Relaxed structures: amorphous Zr86Bi9Ti5 oxide

A learned potential made each cell by melting and quenching, and DFT then relaxed it at 0 K.

A cell of the glass, with its volume free (Bi4O66TiZr29), relaxed in r2SCAN+rVV10:
100
Lattice="10.758 0 0 0 10.758 0 0 0 10.758" pbc="T T T"
Zr 10.225 1.792 0.025
O 8.864 3.46 0.237
O 6.089 4.531 0.191
O 2.818 8.886 0.152
O 0.254 8.358 0.343
O 3.413 3.729 0.746
O 6.059 7.185 0.682
O 0.742 3.239 0.82
O 8.217 1.063 0.937
O 8.965 6.178 0.939
Zr 1.996 7.122 0.929
O 5.253 9.637 1.034
O 0.54 0.266 1.236
O 8.29 9.277 1.515
O 2.958 1.158 1.581
Zr 4.711 5.175 1.577
Zr 9.955 4.487 1.679
O 0.635 5.936 1.778
Zr 4.918 0.712 1.863
O 5.94 2.491 1.911
Bi 9.82 7.777 2.229
Zr 2.143 2.983 2.314
O 3.569 6.754 2.311
Zr 6.477 8.472 2.309
O 1.59 8.487 2.611
O 9.915 2.27 2.693
Zr 1.482 10.508 2.893
Zr 8.592 0.814 3.047
O 6.094 5.036 3.089
O 3.602 4.072 3.242
O 6.577 10.457 3.224
O 8.811 4.46 3.317
O 7.828 7.32 3.321
O 0.921 4.019 3.627
O 3.366 9.966 3.686
O 10.31 10.323 3.717
O 5.277 8.305 3.891
O 4.687 1.335 3.988
O 1.813 1.531 3.973
O 7.534 2.145 4.041
Zr 5.743 3.116 3.968
Zr 3.102 7.852 4.011
O 1.514 6.518 4.428
Zr 7.629 5.731 4.506
Zr 9.986 3.312 4.661
Zr 5.161 10.18 4.858
Zr 2.461 4.839 5.053
O 9.655 5.657 5.219
O 3.98 6.177 5.164
O 9.6 1.378 5.386
O 6.52 4.222 5.55
O 3.944 3.315 5.723
O 9.468 8.486 5.689
O 1.304 8.834 5.68
Zr 2.66 1.732 5.771
Zr 10.433 10.31 5.846
Zr 0.155 7.013 5.928
O 3.894 8.625 5.877
O 6.869 6.895 6.046
O 1.154 3.295 6.089
O 3.96 0.305 6.437
O 9.157 3.544 6.576
O 6.152 9.704 6.657
O 1.377 0.425 6.754
O 6.481 1.666 6.787
Zr 4.983 7.061 6.753
O 1.681 5.796 6.919
Zr 2.652 9.511 7.219
Zr 5.602 3.563 7.27
Bi 7.894 8.466 7.321
O 9.002 10.541 7.302
Zr 8.478 1.773 7.383
O 4.517 5.255 7.691
O 9.992 6.737 7.822
Bi 0.085 4.114 7.926
Zr 5.513 0.413 8.239
O 3.449 7.727 8.207
O 4.336 2.223 8.266
O 0.899 8.961 8.525
O 6.984 3.582 8.711
O 5.952 7.268 8.659
O 9.973 2.287 8.79
Zr 2.812 5.75 8.761
O 2.28 3.814 8.914
O 3.749 10.19 8.901
O 7.438 1.103 9.205
Ti 10.557 7.65 9.303
O 6.328 9.637 9.406
O 8.769 8.222 9.667
O 1.564 1.256 9.802
O 1.101 6.364 9.781
O 9.978 10.658 9.936
Zr 3.215 2.344 9.992
Bi 7.386 6.06 10.047
Zr 4.714 8.405 10.024
Zr 1.303 10.083 10.266
Zr 8.123 10.095 10.368
O 5.118 1.417 10.542
O 3.69 6.353 10.549
Zr 6.924 2.648 10.681

A cell of the glass, with its volume free (Bi2O65Ti2Zr29), relaxed in r2SCAN+rVV10:
98
Lattice="10.7078 0 0 0 10.7078 0 0 0 10.7078" pbc="T T T"
Zr 10.675 9.423 0.135
O 6.332 0.738 0.353
O 4.061 6.202 0.725
O 4.152 8.731 1.018
O 3.635 0.599 1.077
O 7.775 3.176 1.139
Zr 5.842 7.304 1.061
Ti 6.189 2.392 1.335
O 1.545 8.543 1.255
O 1.123 0.286 1.397
O 0.988 5.758 1.4
O 7.415 6.003 1.633
Bi 9.488 6.819 1.629
Zr 7.917 10.501 1.571
O 1.286 3.054 1.837
O 9.515 9.21 1.755
O 6.743 9.013 2.321
Zr 2.822 9.773 2.344
O 9.416 1.105 2.502
O 4.95 3.211 2.472
O 6.852 1.152 2.78
Zr 0.64 1.43 3.076
O 5.451 6.884 3.111
Zr 0.918 4.837 3.189
O 9.439 5.558 3.446
O 2.921 4.998 3.643
O 4.468 10.169 3.627
O 2.793 8.128 3.741
O 7.451 3.623 3.797
Zr 7.095 5.553 3.768
O 10.696 3.201 4.032
O 1.792 10.444 4.044
Zr 8.262 1.857 4.056
Zr 4.139 3.45 4.207
O 2.495 2.154 4.288
O 7.841 7.47 4.335
Zr 6.393 9.044 4.309
O 0.856 6.506 4.442
Zr 3.908 6.637 4.419
O 7.883 10.362 4.743
O 10.198 8.607 4.903
O 10.28 1.031 5.045
Zr 3.582 0.432 5.142
O 5.262 5.043 5.063
Zr 9.618 6.616 5.289
Zr 1.454 8.396 5.396
O 4.815 2.071 5.563
O 5.394 7.649 5.641
O 7.81 5.455 5.812
Zr 0.75 2.817 5.94
O 5.438 10.265 6.005
O 7.856 2.188 6.102
O 10.184 4.585 6.083
Zr 9.46 10.133 6.068
O 2.966 7.094 6.238
O 2.27 4.112 6.3
O 3 9.66 6.519
O 2.084 1.349 6.829
O 0.505 6.993 6.921
O 0.587 9.769 6.949
Zr 6.168 5.796 7.075
Bi 6.125 1.674 7.248
Zr 8.643 3.853 7.171
O 8.9 8.121 7.297
Zr 4.773 8.783 7.323
O 10.216 2.337 7.441
Zr 2.112 5.659 7.477
O 6.431 3.885 7.563
O 8.527 0.028 7.838
Ti 1.96 10.646 7.861
O 4.27 5.479 7.956
O 6.363 7.658 7.981
O 8.241 5.549 8.361
O 5.816 10.142 8.52
O 0.367 4.989 8.577
Zr 9.951 6.808 8.616
Zr 7.67 9.059 8.808
O 8.295 2.938 9.106
O 3.64 8.57 9.127
O 3.303 0.552 9.203
Zr 9.608 1.446 9.171
O 0.768 0.163 9.415
O 2.405 5.753 9.607
O 0.801 7.889 9.643
Zr 4.349 4.819 9.933
O 9.053 8.073 9.995
O 6.155 5.926 10.081
O 0.243 2.518 10.233
O 2.791 3.373 10.23
Zr 7.632 4.528 10.328
Zr 4.836 10.226 10.377
O 8.928 10.682 10.43
O 5.671 3.368 10.451
Zr 0.891 4.43 10.52
O 6.506 8.817 10.55
Zr 2.658 7.538 10.603
Zr 2.126 1.513 10.679
O 9.568 5.299 10.65

A cell of the glass, with its volume free (Bi4O68Ti2Zr29), relaxed in r2SCAN+rVV10:
103
Lattice="11.0929 0 0 0 11.0929 0 0 0 11.0929" pbc="T T T"
Bi 5.916 6.352 0.057
O 1.742 3.645 0.25
O 4.425 2.267 0.442
O 8.943 5.337 0.371
O 2.482 9.507 0.361
O 1.442 0.963 0.506
Ti 7.488 9.448 0.566
O 9.105 10.308 0.567
Zr 2.755 5.418 0.672
Zr 10.489 0.797 0.828
Zr 6.577 1.811 0.977
Zr 4.372 9.973 0.991
O 6.304 10.828 1.028
O 6.97 3.832 1.293
O 8.548 1.646 1.357
O 4.097 6.858 1.372
Zr 2.654 2.199 1.546
Zr 1.025 8.682 1.486
Zr 9.22 3.639 1.569
O 1.294 6.466 1.606
Zr 8.88 6.889 1.862
O 3.35 4.109 2.141
O 3.737 0.408 2.235
O 7.663 8.62 2.241
O 0.057 10.415 2.199
O 10.898 2.409 2.289
O 10.438 7.985 2.717
O 5.053 9.031 2.679
O 6.022 1.905 2.93
O 10.048 5.309 2.85
O 7.615 5.918 3.096
O 2.143 8.36 3.127
Zr 6.311 4.144 3.267
Zr 4.054 7.396 3.381
O 8.252 3.346 3.538
O 4.825 5.537 3.576
O 2.469 2.219 3.659
Zr 0.702 6.485 3.704
Zr 9.881 9.902 3.779
O 8.083 10.94 3.929
Zr 4.485 1.134 4.103
O 1.119 4.498 4.062
Zr 6.64 9.279 4.077
Zr 0.411 2.598 4.245
Zr 3.178 4.415 4.279
O 4.866 3.21 4.482
O 10.396 0.754 4.556
O 2.63 6.424 4.599
O 8.534 8.533 4.675
Zr 8.933 5.13 4.809
O 5.417 10.645 4.785
Zr 8.401 1.665 4.883
O 5.581 7.679 4.92
O 10.457 6.637 5.216
O 9.883 3.422 5.3
O 6.826 4.763 5.323
O 10.874 9.485 5.495
O 1.086 1.889 5.989
O 6.835 1.984 6.001
O 3.997 1.503 6.098
O 3.41 4.181 6.313
Zr 5.421 3.271 6.493
Zr 9.362 8.152 6.495
O 8.418 6.22 6.595
Zr 6.384 6.553 6.555
Zr 10.954 0.263 6.67
O 9.118 1.144 6.753
Bi 2.735 8.44 6.819
O 7.294 8.505 6.945
Zr 2.551 2.098 7.361
O 1.823 6.611 7.351
O 5.483 5.043 7.549
O 4.406 7.325 7.569
O 1.71 0.065 7.654
O 9.94 9.825 7.788
Zr 3.502 5.338 8.22
O 4.521 2.728 8.291
O 2.006 3.933 8.286
O 10.938 2.036 8.4
O 9.808 7.454 8.548
O 8.298 4.049 8.687
Bi 6.048 8.991 8.689
Bi 8.774 1.979 8.805
O 1.944 8.854 8.771
O 6.846 6.867 9.025
Zr 0.773 7.055 9.093
O 2.539 1.677 9.421
O 10.778 5.231 9.372
Zr 8.768 5.802 9.421
Zr 0.622 3.427 9.673
O 7.708 9.878 9.654
Ti 4.585 1.659 9.812
Zr 9.676 9.306 9.762
Zr 1.947 10.831 9.76
O 2.21 6.049 9.897
O 6.403 1.645 10.005
O 4.17 10.913 10.078
O 10.975 10.873 10.083
O 4.422 5.219 10.211
O 0.114 8.165 10.741
O 10.1 2.751 10.881
O 5.691 8.568 10.975
O 8.483 7.79 11.053

A cell of the glass, with its volume free (Bi2O67Ti2Zr30), relaxed in r2SCAN+rVV10:
101
Lattice="10.9007 0 0 0 10.9007 0 0 0 10.9007" pbc="T T T"
O 9.499 9.807 0.062
O 7.053 8.016 0.24
Ti 5.482 9.224 0.22
Zr 2.796 7.197 0.35
O 7.643 4.784 0.526
O 2.669 9.176 0.456
O 3.053 1.15 0.95
O 10.793 4.41 0.905
O 4.844 7.21 1.137
Ti 4.818 1.918 1.218
O 4.516 3.66 1.164
Zr 1.137 2.78 1.402
O 9.903 1.787 1.534
Bi 9.286 6.003 1.664
Zr 7.901 2.964 1.842
O 5.104 9.7 1.92
O 6.449 1.513 2.006
O 1.89 6.955 2.056
O 2.171 3.937 2.557
O 1.172 1.248 2.833
O 7.447 6.821 2.925
Zr 5.247 7.929 2.995
O 8.963 9.695 3.041
Bi 3.099 0.005 3.122
Zr 10.14 0.327 3.067
O 8.697 4.489 3.063
O 4.211 1.952 3.223
O 6.179 3.704 3.257
Zr 3.93 4.002 3.413
O 8.457 1.81 3.582
O 10.306 7.161 3.564
O 0.868 9.777 3.722
O 4.879 5.927 3.761
Zr 1.319 7.689 3.847
O 3.539 8.169 4.077
Zr 6.332 1.704 4.246
Zr 8.593 8.13 4.244
Zr 6.953 5.333 4.319
O 5.459 10.844 4.41
O 6.539 8.451 4.462
O 10.74 4.028 4.963
O 10.205 0.68 5.06
O 2.032 6.213 5.085
Zr 9.287 2.777 5.266
O 3.135 3.895 5.301
O 2.95 0.216 5.361
O 7.47 3.589 5.418
O 8.324 6.447 5.572
Zr 3.964 6.759 5.73
Zr 1.069 10.643 5.686
O 5.251 2.472 5.796
O 7.472 0.813 5.881
Zr 6.326 9.874 5.933
O 1.02 8.637 6.024
O 8.491 9.283 5.966
Zr 1.324 4.502 6.088
O 5.64 5.567 6.121
O 1.465 2.083 6.345
O 4.894 8.449 6.382
Zr 3.52 1.81 6.687
Zr 9.063 0.102 6.951
O 9.676 2.136 7.099
Zr 6.128 3.832 7.147
O 0.101 6.124 7.189
O 4.839 0.185 7.345
O 2.999 7.182 7.485
O 0.15 10.853 7.514
O 8.075 4.59 7.621
Zr 8.903 6.414 7.56
O 4.16 3.454 7.875
Zr 0.958 7.852 7.924
O 1.21 3.96 8.089
Zr 4.161 9.021 8.15
O 6.699 9.628 8.095
Zr 0.629 1.95 8.271
O 6.996 2.342 8.285
O 9.806 8.234 8.411
O 2.634 1.327 8.579
O 2.22 9.419 8.643
O 7.387 7.042 8.848
O 8.528 0.191 8.887
Zr 6.212 0.636 9.006
O 6.065 4.548 9.304
Zr 8.162 3.804 9.538
O 9.492 5.47 9.518
O 10.105 2.859 9.56
Zr 8.176 8.943 9.629
O 4.832 7.933 9.673
Zr 0.443 4.84 9.813
O 1.301 6.713 9.849
O 4.496 10.383 9.826
Zr 3.972 3.71 9.871
Zr 2.477 10.85 10.227
O 0.639 0.861 10.254
O 5.088 1.963 10.261
O 3.935 5.649 10.273
Zr 6.016 6.329 10.328
O 2.013 3.477 10.537
Zr 9.514 0.834 10.606
O 6.824 10.417 10.647
O 7.908 2.188 10.824

A cell of the glass, with its volume free (Bi4O66TiZr29), relaxed in r2SCAN+rVV10:
100
Lattice="10.8656 0 0 0 10.8656 0 0 0 10.8656" pbc="T T T"
Zr 10.583 3.315 0
Zr 3.433 3.724 0.136
Zr 9.433 6.399 0.236
Zr 5.605 9.96 0.16
O 6.866 0.833 0.261
O 5.246 2.825 0.286
Bi 8.86 10.861 0.55
O 2.518 1.884 0.737
O 4.43 5.407 0.835
O 5.185 7.976 0.824
O 7.35 9.222 0.972
O 7.505 6.302 1.234
O 10.296 4.927 1.366
Zr 3.357 7.18 1.359
O 4.696 0.285 1.499
O 10.808 2.093 1.617
O 7.514 3.176 1.574
Bi 0.543 8.956 1.666
O 2.8 9.142 1.89
O 1.412 6.942 1.985
O 9.538 7.489 2.022
Zr 5.911 1.894 2.098
O 2.562 3.978 2.245
Zr 7.483 7.955 2.58
Zr 1.61 2.231 2.762
O 7.566 0.854 2.858
Bi 8.945 2.651 3.179
Zr 10.817 6.136 3.199
Zr 3.906 10.235 3.202
O 4.933 3.389 3.287
O 4.054 6.753 3.446
O 5.777 9.114 3.409
O 2.482 0.696 3.766
O 8.451 9.243 3.816
Zr 3.48 4.864 3.851
O 5.272 0.918 3.953
O 9.413 4.823 4.072
O 0.425 2.829 4.217
O 6.979 6.79 4.23
O 1.431 5.346 4.404
O 10.603 7.666 4.418
Zr 6.975 10.6 4.57
O 7.391 3.098 4.823
O 3.611 9.292 4.977
Zr 5.169 7.731 5.103
Zr 5.259 2.703 5.236
Zr 7.717 5.169 5.324
O 8.726 0.346 5.449
O 3.27 3.636 5.404
Zr 9.882 9.26 5.366
O 0.68 10.207 5.373
O 5.514 5.029 5.48
Zr 0.217 4.227 5.734
O 6.442 9.067 5.976
Zr 2.445 10.758 6.084
O 6.38 1.033 6.233
O 3.911 1.356 6.279
O 9.602 5.495 6.444
O 1.511 1.825 6.612
O 4.242 7.026 6.832
Zr 8.185 1.848 6.927
O 10.027 2.858 6.937
O 7.175 6.392 7.084
O 7.614 3.933 7.183
O 5.026 3.267 7.299
O 1.467 4.613 7.319
O 9.706 8.592 7.285
Zr 2.959 3.1 7.414
O 3.781 10.016 7.497
Zr 5.387 5.324 7.62
O 9.455 0.588 7.924
Zr 5.16 0.806 7.91
Ti 0.146 1.456 7.85
Bi 7.5 8.61 8.139
O 1.665 7.856 8.218
O 1.248 10.662 8.176
Zr 8.645 5.35 8.26
O 6.915 1.763 8.601
Zr 3.661 8.313 8.589
O 3.543 4.674 8.883
O 3.577 1.737 8.96
Zr 1.624 5.859 9.018
O 5.41 7.237 9.026
Zr 10.863 9.117 8.959
O 5.937 10.074 9.022
O 10.48 5.881 9.156
O 0.823 2.176 9.385
O 6.383 4.706 9.422
O 8.021 6.882 9.601
O 8.992 9.584 9.679
Zr 2.27 0.528 10.104
O 8.847 4.31 10.108
O 3.582 9.843 10.129
O 2.899 7.066 10.241
Zr 7.234 2.86 10.31
O 9.124 1.913 10.381
O 1.518 4.43 10.518
Zr 6.065 6.284 10.722
O 0.043 7.868 10.685
O 0.662 10.34 10.689

A cell of the glass, with its volume free (Bi2O65Ti2Zr29), relaxed in r2SCAN+rVV10:
98
Lattice="10.7292 0 0 0 10.7292 0 0 0 10.7292" pbc="T T T"
O 2.039 1.487 0.127
Zr 0.325 2.744 0.226
O 9.266 7.02 0.493
O 4.22 8.371 0.527
O 6.942 0.435 0.633
O 9.266 1.754 0.596
O 5.485 5.575 0.654
O 6.829 8.05 0.74
Zr 3.339 4.756 0.766
O 9.025 9.573 0.892
O 1.418 4.384 1.134
O 1.566 7.222 1.133
O 4.444 0.526 1.202
Zr 5.643 2.187 1.316
O 2.231 9.71 1.297
Zr 10.712 5.903 1.369
Zr 5.642 9.621 1.379
O 3.783 2.951 1.485
Zr 2.56 0.862 2.025
Zr 8.548 0.498 2.117
O 0.797 1.945 2.201
Zr 8.488 8.121 2.258
Ti 5.875 5.635 2.503
O 3.685 6.026 2.481
O 7.634 6.085 2.573
Zr 2.793 8.24 2.671
O 5.83 3.873 2.838
O 9.905 4.643 2.847
O 7.065 9.591 2.864
O 6.658 1.454 2.968
O 10.26 7.276 3.035
O 4.639 8.93 3.14
O 9.475 9.855 3.467
O 9.244 1.674 3.721
O 3.688 1.391 3.809
Zr 0.154 3.055 3.773
O 1.734 9.789 3.849
O 1.757 4.335 4.037
Zr 8.985 5.784 4.342
O 5.42 6.468 4.286
Zr 3.231 5.45 4.432
O 7.983 7.708 4.396
Zr 5.521 2.399 4.509
O 2.315 7.35 4.477
Zr 6.177 8.504 4.623
Zr 0.124 8.696 4.595
O 1.189 1.95 5.129
Zr 8.518 0.551 5.295
O 4.71 4.131 5.343
O 7.248 2.254 5.527
O 9.999 3.986 5.535
O 7.532 5.132 5.529
O 10.257 6.784 5.558
Zr 2.881 0.826 5.651
O 6.775 10.128 5.764
O 9.672 9.728 5.993
O 3.774 9.736 6.142
O 4.798 1.41 6.161
Zr 5.709 5.677 6.425
O 3.412 6.033 6.469
O 5.597 7.831 6.522
O 1.038 8.486 6.574
O 9.52 1.653 6.671
Zr 8.329 3.497 6.773
Zr 2.969 8.004 6.792
Zr 0.693 2.753 6.981
O 1.266 0.365 7.129
O 2.688 2.275 7.274
O 1.283 4.694 7.506
Zr 10.706 6.358 7.461
O 6.554 4.12 7.582
Zr 5.487 9.978 7.575
Zr 10.559 9.801 7.808
O 9.178 5.188 7.936
O 6.621 0.957 8.089
Bi 5.05 2.556 8.188
O 4.853 5.725 8.374
Ti 2.949 5.388 8.475
O 1.758 6.986 8.471
O 9.892 7.934 8.543
O 3.916 8.433 8.582
O 4.15 0.411 8.72
O 8.589 2.871 8.772
Zr 2.242 0.907 8.96
O 0.529 2.215 8.972
O 8.964 10.322 8.988
O 7.279 6.775 9.136
O 6.398 9.119 9.182
O 1.37 9.781 9.314
O 3.083 3.925 9.543
Zr 7.897 1.23 9.637
Bi 8.046 4.787 9.822
Zr 5.384 7.178 9.829
Zr 8.343 8.446 9.873
O 3.31 6.345 10.136
O 6.325 2.705 10.253
Zr 2.4 8.298 10.267
O 10.095 4.553 10.603
